Relaxed structures from a DFT study of interstitial H in amorphous In-Ga-Zn oxide (In:Ga:Zn = 5:1:3)

They can include metastable forms and reference structures, such as a clean host or a free molecule. Learned potentials proposed many of the starting structures, and made any amorphous part.

A periodic cell (Ga8HIn40O96Zn24, charge +1), relaxed in HSE06:
169
Lattice="12.9606 0 0 0 12.9606 0 0 0 12.9606" pbc="T T T"
O 10.552 2.194 0.07
In 6.549 4.079 0.414
O 2.07 4.769 0.447
In 2.301 6.93 0.413
Zn 8.027 11.756 0.394
In 11.578 0.336 0.515
O 4.493 10.385 0.571
Zn 11.262 3.913 0.728
O 6.68 7.693 0.802
O 8.904 9.953 0.833
Ga 3.64 3.53 0.914
O 4.733 5.083 0.881
O 0.563 0.917 0.978
O 10.542 5.764 1.042
Zn 1.257 11.921 1.123
O 6.468 12.759 1.192
O 5.343 2.501 1.287
O 9.876 12.347 1.295
O 11.639 9.021 1.559
Zn 3.028 9.553 1.69
O 0.706 6.759 1.775
Ga 10.401 10.523 1.919
Zn 11.729 7.034 1.988
O 3.52 7.576 2.057
O 12.427 3.662 2.213
O 7.286 4.93 2.229
Zn 5.386 11.294 2.167
O 2.889 12.778 2.188
In 1.127 4.749 2.325
In 5.423 6.429 2.301
In 7.818 8.787 2.363
Zn 1.719 1.371 2.541
O 2.722 3.131 2.529
Zn 9.206 5.516 2.464
O 1.402 10.398 2.524
Zn 9.461 0.686 2.654
In 6.167 1.29 2.728
O 11.856 11.28 2.898
O 11.22 1.338 3.119
H 4.145 0.016 3.188
O 8.071 1.834 3.288
O 6.76 10.435 3.329
O 8.791 7.144 3.43
O 9.451 9.834 3.392
O 3.965 10.301 3.351
In 12.723 9.418 3.502
Ga 11.566 3.029 3.696
Zn 7.348 3.708 3.727
O 6.205 7.763 3.671
O 5.011 12.864 3.696
O 10.088 4.166 3.853
In 2.619 7.184 3.895
O 11.686 7.486 3.924
In 2.401 11.654 3.94
O 0.96 0.422 4.123
O 4.37 5.664 4.095
O 1.588 5.419 4.185
O 5.735 2.69 4.339
In 3.909 3.651 4.307
O 9.57 12.59 4.449
In 11.708 12.651 4.378
In 5.251 9.377 4.651
O 1.123 8.319 4.796
In 10.01 8.332 4.839
In 8.278 10.994 4.764
Zn 8.489 1.064 5.162
O 12.658 2.985 5.189
In 7.462 6.863 5.174
O 11.487 9.819 5.348
O 7.494 4.744 5.38
O 2.382 2.921 5.464
O 3.764 8.091 5.47
O 8.01 8.993 5.514
Ga 0.76 1.5 5.628
Zn 12.637 7.146 5.639
O 3.172 12.243 5.741
In 9.592 4.542 5.79
In 5.186 12.557 5.894
O 7.289 12.601 5.852
In 1.1 4.525 5.992
O 12.288 0.319 6.234
O 9.435 6.678 6.226
In 4.411 6.161 6.298
O 8.582 2.492 6.363
O 5.508 10.474 6.442
O 12.262 5.475 6.48
O 1.158 10.593 6.535
O 4.619 4.097 6.584
In 6.48 3.13 6.681
O 2.362 6.236 6.848
O 6.184 7.029 6.808
In 2.072 8.597 6.758
Ga 12.41 10.001 6.903
O 5.168 1.367 7.056
Zn 3.463 2.464 7.131
O 1.734 1.307 7.213
Zn 7.241 9.589 7.194
O 12.954 8.273 7.424
O 8.804 10.714 7.426
In 1.974 12.189 7.523
O 9.974 4.344 7.788
Zn 8.066 12.45 7.774
Zn 11.641 12.944 8.012
O 1.147 4.076 8.218
O 11.582 10.955 8.215
In 12.012 4.519 8.345
In 9.251 2.426 8.432
In 9.592 6.495 8.366
O 3.042 9.057 8.494
O 9.709 0.38 8.592
In 4.719 10.27 8.602
O 7.139 2.87 8.704
O 10.4 8.379 8.697
Ga 9.976 10.151 8.7
O 3.684 12.054 8.671
O 11.9 2.503 8.933
In 2.334 5.744 8.887
In 6.277 7.124 8.929
O 6.435 9.157 8.854
O 6.532 12.283 8.933
In 4.966 0.693 9.118
In 1.12 2.023 9.09
O 4.397 6.264 9.12
O 0.547 12.865 9.083
O 3.431 2.154 9.224
O 7.864 5.854 9.258
O 11.265 6.016 9.613
In 12.354 8.021 9.561
O 1.269 7.164 9.898
In 7.443 4.042 10.42
O 9.726 10.637 10.437
O 9.43 2.921 10.479
O 0.48 9.832 10.528
Zn 9.867 12.556 10.504
In 2.385 8.798 10.572
O 2.734 4.857 10.746
Zn 3.849 3.211 10.779
O 4.157 9.989 10.777
Zn 6.943 11.884 10.76
In 0.209 11.87 10.872
In 11.509 2.522 11.021
Ga 4.461 5.948 10.989
O 0.761 2.446 11.118
O 6.133 7.216 11.129
O 5.196 0.095 11.244
O 5.431 4.379 11.164
O 11.543 0.335 11.255
Zn 1.091 4.327 11.739
O 12.001 7.8 11.657
O 8.382 12.884 11.721
In 10.737 6.227 11.824
O 9.128 7.609 11.751
Zn 8.889 9.541 11.793
O 12.022 4.471 11.908
O 3.676 7.379 11.868
O 7.01 10.321 11.885
In 3.874 11.66 11.974
O 1.992 12.376 12.023
Zn 8.849 1.783 12.083
O 7.102 2.509 12.128
O 8.005 5.102 12.246
In 5.439 8.947 12.196
Ga 7.569 6.865 12.256
Zn 1.758 1.354 12.429
O 3.392 2.359 12.478
Zn 5.792 1.178 12.736
In 12.778 9.31 12.757
O 1.857 8.962 12.892
O 12.577 11.383 12.925

A periodic cell (Ga8HIn40O96Zn24, charge +1), relaxed in r2SCAN:
169
Lattice="12.9606 0 0 0 12.9606 0 0 0 12.9606" pbc="T T T"
O 10.53 2.177 0.101
In 11.496 0.263 0.395
In 6.542 4.051 0.435
O 2.028 4.808 0.446
In 2.276 6.961 0.377
Zn 8.056 11.737 0.365
O 0.487 0.885 0.832
Zn 11.316 3.846 0.783
O 6.686 7.649 0.822
O 8.92 9.913 0.836
O 4.599 10.239 0.77
Ga 3.595 3.542 0.918
O 4.716 5.08 0.854
O 10.595 5.689 1.106
Zn 1.081 11.886 1.14
O 6.537 12.78 1.161
O 5.297 2.488 1.341
O 9.831 12.329 1.299
O 2.991 12.45 1.349
O 11.649 9.041 1.558
O 0.631 6.835 1.702
Zn 2.973 9.562 1.677
Ga 10.396 10.508 1.923
Zn 11.664 7.092 2.002
O 3.48 7.578 2.069
Zn 5.547 11.335 2.112
O 12.606 3.435 2.229
In 1.084 4.889 2.337
O 7.283 4.905 2.256
In 5.396 6.425 2.281
Zn 1.071 1.857 2.367
In 7.827 8.75 2.357
O 2.645 3.221 2.522
Zn 9.189 5.489 2.452
Zn 9.461 0.694 2.649
O 1.492 10.533 2.564
In 6.06 1.191 2.79
O 11.897 11.323 2.788
O 11.236 1.279 3.184
O 8.029 1.781 3.283
O 8.856 7.141 3.421
O 9.437 9.862 3.417
O 6.703 10.36 3.352
In 12.84 9.488 3.489
In 2.821 12.196 3.511
Ga 11.574 2.972 3.745
Zn 7.365 3.636 3.719
O 6.224 7.693 3.686
O 3.739 10.092 3.716
O 4.976 12.631 3.651
O 1.189 0.64 3.846
O 10.166 4.17 3.814
O 11.741 7.573 3.931
In 2.686 7.149 3.97
O 4.316 5.642 4.094
O 1.349 5.566 4.244
H 2.965 9.789 4.218
In 3.937 3.61 4.265
O 5.74 2.626 4.377
In 11.659 12.505 4.415
O 9.549 12.567 4.459
O 1.225 8.391 4.8
In 5.386 9.284 4.793
In 8.227 10.999 4.806
In 10.05 8.384 4.855
Zn 8.479 1.053 5.169
O 12.681 2.917 5.215
In 7.509 6.809 5.168
O 11.544 9.986 5.297
O 2.4 2.968 5.436
O 7.556 4.696 5.355
Ga 0.931 1.489 5.495
O 7.954 8.988 5.525
Zn 12.729 7.082 5.558
O 3.835 8.028 5.577
O 3.078 12.404 5.583
In 9.691 4.56 5.776
In 5.12 12.541 5.891
O 7.263 12.62 5.884
In 1.075 4.497 6.021
O 12.544 0.166 6.137
O 9.466 6.712 6.206
O 8.671 2.484 6.345
O 12.176 5.43 6.423
In 4.444 6.118 6.419
O 5.523 10.482 6.507
O 4.661 4.064 6.588
In 6.53 3.081 6.69
O 1.234 10.48 6.703
O 6.249 7.023 6.829
O 2.345 6.207 6.869
In 2.118 8.544 6.864
Ga 12.449 9.963 6.897
O 5.19 1.358 7.09
Zn 3.508 2.466 7.136
O 1.779 1.382 7.177
Zn 7.248 9.567 7.253
O 12.928 8.194 7.371
O 8.795 10.723 7.413
In 1.939 12.242 7.396
O 9.928 4.385 7.808
Zn 8 12.445 7.795
Zn 11.659 12.934 7.906
O 1.111 4.086 8.238
O 11.586 10.946 8.176
In 11.981 4.53 8.347
In 9.319 2.41 8.429
In 9.568 6.504 8.369
O 9.72 0.334 8.518
O 3.703 12.083 8.464
O 3.18 8.973 8.583
O 7.19 2.834 8.705
O 10.392 8.383 8.677
Ga 9.982 10.16 8.687
In 4.76 10.341 8.728
O 11.816 2.494 8.882
In 2.321 5.737 8.925
O 6.474 9.175 8.935
O 0.465 12.902 8.944
In 6.284 7.138 8.96
O 6.488 12.238 8.993
In 1.105 2.016 9.064
O 4.425 6.192 9.087
In 4.906 0.671 9.179
O 3.413 2.18 9.234
O 7.863 5.856 9.31
O 11.248 6.012 9.637
In 12.343 7.999 9.558
O 1.282 7.194 9.907
In 7.455 4.019 10.425
O 9.785 10.619 10.445
Zn 9.821 12.551 10.424
O 9.425 2.903 10.502
O 0.428 9.799 10.489
In 2.402 8.866 10.594
In 0.177 11.863 10.732
Zn 3.863 3.21 10.786
O 2.745 4.863 10.78
O 4.126 10.137 10.925
Zn 6.843 11.908 10.853
In 11.499 2.519 11.01
Ga 4.468 5.947 10.996
O 0.734 2.472 11.082
O 11.499 0.331 11.175
O 5.442 4.373 11.175
O 6.122 7.209 11.151
O 5.131 0.049 11.33
O 1.996 12.496 11.544
Zn 1.088 4.316 11.746
O 12.005 7.735 11.671
O 8.391 12.876 11.694
O 3.672 7.403 11.846
O 9.132 7.6 11.78
Zn 8.902 9.532 11.777
In 10.713 6.173 11.85
O 7.045 10.317 11.917
O 12.019 4.441 11.955
Zn 8.829 1.766 12.104
O 7.077 2.483 12.136
In 5.434 8.973 12.211
Zn 1.778 1.287 12.327
O 8.035 5.081 12.274
Ga 7.567 6.843 12.269
In 3.734 11.747 12.359
O 3.357 2.383 12.475
In 12.744 9.298 12.708
Zn 5.729 1.194 12.759
O 12.574 11.377 12.841
O 1.853 9.027 12.893

A periodic cell (Ga8HIn40O96Zn24, charge +1), relaxed in HSE06:
169
Lattice="12.9606 0 0 0 12.9606 0 0 0 12.9606" pbc="T T T"
O 10.551 2.169 0.077
In 11.501 0.254 0.347
In 6.535 4.047 0.436
O 2.036 4.827 0.441
In 2.286 6.966 0.395
Zn 8.081 11.748 0.367
O 4.599 10.232 0.746
O 0.475 0.874 0.838
Zn 11.323 3.846 0.774
O 6.697 7.647 0.839
O 8.923 9.93 0.847
Ga 3.597 3.541 0.91
O 4.726 5.069 0.888
O 10.599 5.691 1.109
Zn 1.074 11.88 1.153
O 6.551 12.774 1.169
O 5.296 2.472 1.31
O 9.867 12.343 1.305
O 2.995 12.405 1.355
O 11.662 9.059 1.558
O 0.635 6.816 1.7
Zn 2.967 9.575 1.673
Ga 10.404 10.512 1.934
Zn 11.678 7.104 2.005
O 3.478 7.573 2.085
Zn 5.539 11.335 2.101
O 12.6 3.447 2.243
O 7.287 4.894 2.247
In 1.089 4.883 2.321
In 5.401 6.431 2.288
Zn 1.049 1.857 2.37
In 7.831 8.751 2.354
O 2.642 3.222 2.505
Zn 9.189 5.493 2.461
O 1.48 10.53 2.59
Zn 9.465 0.714 2.652
In 6.036 1.194 2.773
O 11.885 11.313 2.841
O 11.216 1.311 3.242
O 7.997 1.774 3.282
O 6.697 10.344 3.34
O 8.842 7.15 3.427
O 9.432 9.858 3.414
In 12.832 9.494 3.516
In 2.823 12.197 3.516
O 4.976 12.635 3.644
Zn 7.303 3.639 3.718
O 6.219 7.691 3.699
O 3.741 10.095 3.698
Ga 11.583 3.003 3.774
O 10.169 4.185 3.848
O 1.229 0.663 3.855
O 11.734 7.583 3.937
In 2.684 7.144 3.972
O 4.329 5.639 4.105
In 3.902 3.621 4.242
O 1.419 5.524 4.218
H 2.966 9.791 4.19
O 5.686 2.629 4.338
In 11.62 12.529 4.423
O 9.523 12.563 4.454
O 1.221 8.375 4.802
In 10.04 8.382 4.85
In 5.37 9.284 4.777
In 8.209 10.993 4.774
Zn 8.43 1.049 5.154
O 12.709 2.94 5.22
In 7.506 6.829 5.178
O 7.515 4.711 5.347
O 11.537 9.943 5.323
Ga 0.929 1.498 5.498
O 2.419 2.981 5.46
O 7.975 9 5.528
Zn 12.711 7.114 5.585
O 3.826 8.032 5.562
O 3.096 12.382 5.582
In 9.605 4.542 5.777
In 5.126 12.536 5.882
O 7.258 12.587 5.88
In 1.105 4.517 6.021
O 12.525 0.184 6.121
O 9.456 6.698 6.21
O 8.612 2.481 6.35
O 12.245 5.456 6.449
In 4.454 6.113 6.382
O 5.51 10.474 6.483
O 4.676 4.073 6.619
In 6.511 3.087 6.725
O 1.23 10.488 6.7
O 6.239 7.016 6.826
O 2.377 6.21 6.869
In 2.116 8.55 6.85
Ga 12.452 9.966 6.911
O 5.198 1.344 7.091
Zn 3.518 2.464 7.139
O 1.779 1.368 7.17
Zn 7.231 9.592 7.249
O 12.947 8.211 7.391
In 1.95 12.239 7.384
O 8.785 10.709 7.47
O 9.955 4.37 7.778
Zn 8.006 12.441 7.8
Zn 11.668 12.933 7.906
O 1.133 4.089 8.238
O 11.58 10.948 8.178
In 12.003 4.53 8.327
In 9.304 2.425 8.43
In 9.59 6.493 8.365
O 9.72 0.363 8.514
O 3.699 12.053 8.462
O 3.143 8.97 8.579
O 7.207 2.884 8.714
O 10.41 8.368 8.689
Ga 9.993 10.141 8.706
In 4.724 10.305 8.719
O 11.844 2.513 8.885
In 2.334 5.747 8.915
O 6.428 9.161 8.914
O 0.483 12.898 8.942
In 6.285 7.129 8.956
O 6.493 12.266 9.002
In 1.104 2.018 9.051
O 4.427 6.215 9.107
In 4.885 0.635 9.178
O 3.425 2.152 9.237
O 7.878 5.875 9.301
O 11.261 5.998 9.624
In 12.355 7.985 9.561
O 1.284 7.184 9.908
In 7.453 4.042 10.434
Zn 9.829 12.543 10.415
O 9.439 2.916 10.489
O 0.44 9.797 10.495
O 9.796 10.611 10.457
In 2.394 8.848 10.598
In 0.199 11.856 10.722
Zn 3.858 3.214 10.779
O 2.749 4.868 10.76
O 4.106 10.12 10.921
Zn 6.846 11.901 10.853
In 11.508 2.527 10.996
Ga 4.463 5.95 10.996
O 0.732 2.47 11.066
O 11.517 0.327 11.152
O 5.439 4.381 11.176
O 6.128 7.223 11.158
O 5.121 0.032 11.339
O 1.996 12.486 11.557
Zn 1.105 4.308 11.739
O 12.003 7.75 11.664
O 8.402 12.878 11.692
O 9.142 7.582 11.81
Zn 8.908 9.52 11.787
O 12.017 4.445 11.95
In 10.738 6.183 11.856
O 3.67 7.396 11.858
O 7.047 10.301 11.907
Zn 8.84 1.777 12.076
O 7.091 2.496 12.136
In 5.433 8.979 12.191
Zn 1.765 1.282 12.321
O 8.003 5.083 12.274
Ga 7.564 6.846 12.279
In 3.73 11.734 12.352
O 3.321 2.407 12.468
Zn 5.779 1.173 12.748
In 12.747 9.3 12.707
O 12.58 11.371 12.833
O 1.842 9.011 12.903

A periodic cell (Ga8HIn40O96Zn24, charge +1), relaxed in r2SCAN:
169
Lattice="12.9606 0 0 0 12.9606 0 0 0 12.9606" pbc="T T T"
O 10.471 2.232 0.076
In 11.493 0.381 0.428
In 6.578 4.047 0.441
O 2.054 4.756 0.443
In 2.281 6.919 0.416
Zn 8.015 11.712 0.397
Zn 11.228 3.924 0.74
O 4.55 10.339 0.667
O 4.752 5.079 0.848
O 6.69 7.686 0.813
O 8.992 9.896 0.774
O 0.467 0.914 0.903
Ga 3.647 3.536 0.894
O 10.546 5.78 1.049
O 9.853 12.32 1.248
O 6.494 12.741 1.218
O 5.341 2.484 1.331
Zn 0.844 11.839 1.407
O 11.75 9.003 1.524
O 2.801 12.612 1.545
Zn 3.031 9.522 1.699
Ga 10.571 10.514 1.677
O 0.693 6.73 1.799
Zn 11.731 7.042 1.986
O 3.523 7.543 2.059
O 12.425 3.534 2.172
Zn 5.477 11.295 2.236
Zn 1.819 1.356 2.27
In 1.095 4.697 2.324
O 7.312 4.924 2.256
In 5.444 6.43 2.288
In 7.862 8.81 2.322
O 2.75 3.108 2.505
Zn 9.216 5.532 2.466
Zn 9.374 0.593 2.628
O 1.505 10.404 2.62
O 11.995 11.37 2.707
In 6.039 1.206 2.83
O 11.087 1.227 3.289
O 8.026 1.754 3.293
O 9.685 9.918 3.296
O 4.049 10.229 3.286
O 6.901 10.424 3.334
O 8.887 7.233 3.372
In 12.851 9.424 3.502
Ga 11.556 2.939 3.678
Zn 7.404 3.646 3.72
O 6.27 7.75 3.667
H 9.63 10.808 3.718
In 2.836 11.914 3.693
O 10.117 4.155 3.788
O 4.973 12.74 3.793
O 1.268 0.478 3.931
In 2.659 7.147 3.931
O 11.734 7.547 3.928
O 4.418 5.693 4.112
O 1.625 5.363 4.175
In 3.934 3.683 4.305
O 5.759 2.687 4.41
O 9.434 12.319 4.431
In 11.611 12.436 4.418
In 5.255 9.325 4.63
O 1.158 8.259 4.853
In 10.081 8.387 4.858
Zn 8.588 1.047 5.131
O 12.714 2.912 5.124
In 7.529 6.843 5.141
O 11.565 10.035 5.24
In 7.869 11.059 5.169
O 7.545 4.731 5.356
Ga 0.888 1.449 5.472
O 2.436 2.916 5.462
O 3.807 8.081 5.527
O 8.154 8.971 5.532
Zn 12.672 7.085 5.627
O 3.169 12.097 5.738
In 9.684 4.528 5.758
In 5.132 12.644 5.942
In 1.093 4.471 5.976
O 12.436 0.194 6.126
O 7.267 12.894 6.066
O 9.492 6.674 6.173
O 5.865 10.548 6.199
O 8.75 2.508 6.294
O 12.201 5.396 6.385
In 4.465 6.186 6.387
In 6.512 3.084 6.645
O 4.655 4.129 6.607
O 1.169 10.481 6.703
O 2.352 6.236 6.844
O 6.272 7.15 6.821
In 2.101 8.569 6.833
Ga 12.396 9.982 6.888
O 1.738 1.316 7.157
O 5.12 1.416 7.161
Zn 3.462 2.511 7.163
Zn 7.209 9.36 7.24
O 12.849 8.216 7.372
O 8.624 10.748 7.456
In 1.925 12.196 7.458
O 9.94 4.4 7.799
Zn 7.947 12.51 7.934
Zn 11.617 12.941 7.909
O 11.481 10.957 8.119
O 1.11 4.072 8.199
In 11.988 4.544 8.327
In 9.539 6.498 8.336
In 9.324 2.429 8.396
O 3.17 9.029 8.547
O 9.692 0.35 8.568
O 7.2 2.839 8.649
O 10.31 8.4 8.65
O 3.669 12.086 8.55
Ga 9.89 10.175 8.655
O 11.8 2.504 8.864
In 2.304 5.737 8.888
O 6.415 9.175 8.939
In 4.747 10.384 8.881
In 1.062 1.998 9.044
In 6.254 7.128 8.98
O 0.412 12.88 8.965
O 4.392 6.219 9.084
O 6.394 12.228 9.055
In 4.838 0.7 9.235
O 3.335 2.195 9.242
O 7.83 5.841 9.272
In 12.298 8.024 9.526
O 11.238 6.04 9.593
O 1.253 7.218 9.835
In 7.417 4.012 10.393
O 9.754 10.638 10.417
O 9.396 2.917 10.476
O 0.422 9.828 10.492
Zn 9.805 12.56 10.471
In 2.387 8.841 10.576
Zn 3.8 3.216 10.802
O 2.698 4.878 10.762
In 0.133 11.887 10.786
O 4.068 10.143 10.937
Zn 6.787 11.929 10.917
In 11.464 2.556 10.992
Ga 4.435 5.942 10.989
O 0.694 2.49 11.067
O 5.4 4.365 11.134
O 11.478 0.366 11.207
O 6.088 7.22 11.154
O 5.077 0.058 11.375
O 1.956 12.546 11.548
O 11.967 7.767 11.626
Zn 1.056 4.33 11.745
O 9.086 7.605 11.694
Zn 8.88 9.532 11.725
O 8.35 12.876 11.722
In 10.677 6.207 11.804
O 3.639 7.384 11.846
O 11.989 4.481 11.914
O 7.031 10.31 11.928
Zn 8.801 1.775 12.074
O 7.049 2.487 12.101
O 8.008 5.094 12.241
In 5.393 8.993 12.213
Zn 1.685 1.325 12.347
Ga 7.542 6.858 12.259
In 3.638 11.8 12.415
O 3.332 2.354 12.483
In 12.794 9.292 12.653
Zn 5.759 1.165 12.795
O 1.866 8.981 12.9
O 12.473 11.361 12.89

A periodic cell (Ga8HIn40O96Zn24, charge +1), relaxed in HSE06:
169
Lattice="12.9606 0 0 0 12.9606 0 0 0 12.9606" pbc="T T T"
O 10.5 2.218 0.048
In 11.504 0.36 0.362
In 6.569 4.047 0.442
O 2.053 4.766 0.449
In 2.287 6.916 0.44
Zn 8.036 11.725 0.397
Zn 11.251 3.916 0.737
O 4.536 10.335 0.653
O 6.69 7.685 0.82
O 8.998 9.917 0.784
O 0.452 0.909 0.904
Ga 3.645 3.537 0.894
O 4.757 5.072 0.876
O 10.556 5.777 1.053
O 6.503 12.743 1.215
O 5.341 2.479 1.317
O 9.888 12.339 1.251
Zn 0.839 11.842 1.42
O 11.76 9.021 1.523
O 2.798 12.606 1.549
Zn 3.022 9.527 1.706
Ga 10.578 10.524 1.692
O 0.695 6.712 1.803
Zn 11.742 7.055 1.993
O 3.515 7.541 2.082
O 12.42 3.542 2.2
O 7.315 4.917 2.245
Zn 5.475 11.298 2.223
Zn 1.819 1.352 2.267
In 1.095 4.692 2.324
In 5.44 6.428 2.296
In 7.869 8.803 2.306
O 2.749 3.114 2.501
Zn 9.218 5.536 2.471
Zn 9.399 0.617 2.628
O 1.499 10.408 2.639
O 11.99 11.373 2.742
In 6.033 1.211 2.812
O 8.009 1.751 3.284
O 9.687 9.923 3.299
O 4.049 10.246 3.279
O 6.9 10.397 3.298
O 11.051 1.258 3.399
O 8.879 7.246 3.37
In 12.848 9.439 3.52
Ga 11.563 2.966 3.718
Zn 7.362 3.652 3.715
O 6.262 7.734 3.675
H 9.631 10.811 3.72
In 2.844 11.923 3.693
O 10.129 4.178 3.822
O 4.985 12.748 3.782
O 1.31 0.496 3.942
In 2.646 7.135 3.939
O 11.73 7.573 3.937
O 4.406 5.68 4.113
O 1.625 5.356 4.171
In 3.923 3.677 4.293
O 5.734 2.686 4.39
O 9.416 12.302 4.425
In 11.576 12.436 4.439
In 5.237 9.31 4.599
O 1.162 8.261 4.853
In 10.074 8.393 4.851
Zn 8.556 1.046 5.116
O 12.74 2.925 5.142
In 7.846 11.044 5.122
In 7.529 6.864 5.151
O 7.517 4.753 5.341
O 11.569 10.025 5.254
Ga 0.887 1.451 5.474
O 2.455 2.935 5.481
O 3.8 8.079 5.514
O 8.163 8.978 5.528
Zn 12.672 7.099 5.634
O 3.189 12.1 5.731
In 9.612 4.524 5.761
In 5.143 12.645 5.919
In 1.116 4.479 5.984
O 7.267 12.861 6.05
O 12.438 0.19 6.118
O 5.874 10.543 6.131
O 9.482 6.671 6.179
O 8.68 2.51 6.3
O 12.258 5.415 6.412
In 4.472 6.177 6.353
O 4.675 4.133 6.623
In 6.5 3.087 6.663
O 1.182 10.486 6.71
O 2.381 6.236 6.849
O 6.259 7.13 6.818
In 2.103 8.571 6.826
Ga 12.411 9.989 6.894
O 1.74 1.313 7.153
O 5.132 1.399 7.157
Zn 3.477 2.51 7.17
Zn 7.185 9.4 7.232
O 12.868 8.232 7.384
In 1.938 12.203 7.44
O 8.625 10.728 7.48
O 9.958 4.386 7.774
Zn 7.949 12.494 7.919
Zn 11.628 12.939 7.91
O 11.481 10.956 8.117
O 1.128 4.076 8.206
In 12.002 4.541 8.312
In 9.555 6.488 8.335
In 9.299 2.442 8.397
O 9.689 0.375 8.553
O 3.127 9.012 8.562
O 3.664 12.056 8.55
O 7.205 2.89 8.657
O 10.326 8.385 8.657
Ga 9.901 10.157 8.658
O 11.826 2.521 8.869
In 2.313 5.745 8.886
O 6.354 9.164 8.907
In 4.691 10.347 8.911
In 1.066 2.003 9.036
In 6.247 7.122 8.972
O 0.435 12.879 8.96
O 4.391 6.233 9.105
O 6.401 12.247 9.061
In 4.826 0.666 9.226
O 3.351 2.167 9.247
O 7.84 5.868 9.272
In 12.304 8.005 9.521
O 11.244 6.024 9.583
O 1.246 7.197 9.848
In 7.413 4.034 10.401
O 9.744 10.631 10.411
O 9.405 2.926 10.463
O 0.428 9.824 10.499
Zn 9.808 12.553 10.451
In 2.367 8.812 10.596
O 2.702 4.877 10.749
Zn 3.799 3.216 10.799
In 0.161 11.878 10.769
O 4.041 10.117 10.948
Zn 6.794 11.926 10.916
In 11.47 2.562 10.976
Ga 4.428 5.943 10.992
O 0.693 2.485 11.057
O 5.399 4.373 11.139
O 11.496 0.354 11.17
O 6.088 7.241 11.154
O 5.067 0.046 11.381
O 11.957 7.784 11.613
O 1.959 12.533 11.562
Zn 1.069 4.321 11.742
O 9.095 7.59 11.732
Zn 8.88 9.524 11.732
O 8.362 12.878 11.719
In 10.699 6.216 11.816
O 11.985 4.483 11.91
O 3.637 7.371 11.867
O 7.025 10.299 11.923
Zn 8.81 1.786 12.052
O 7.06 2.5 12.106
O 7.974 5.097 12.238
In 5.391 8.995 12.211
Zn 1.679 1.318 12.343
Ga 7.533 6.861 12.259
In 3.639 11.794 12.41
O 3.311 2.372 12.485
In 12.788 9.295 12.648
Zn 5.789 1.157 12.784
O 1.844 8.952 12.902
O 12.486 11.357 12.881
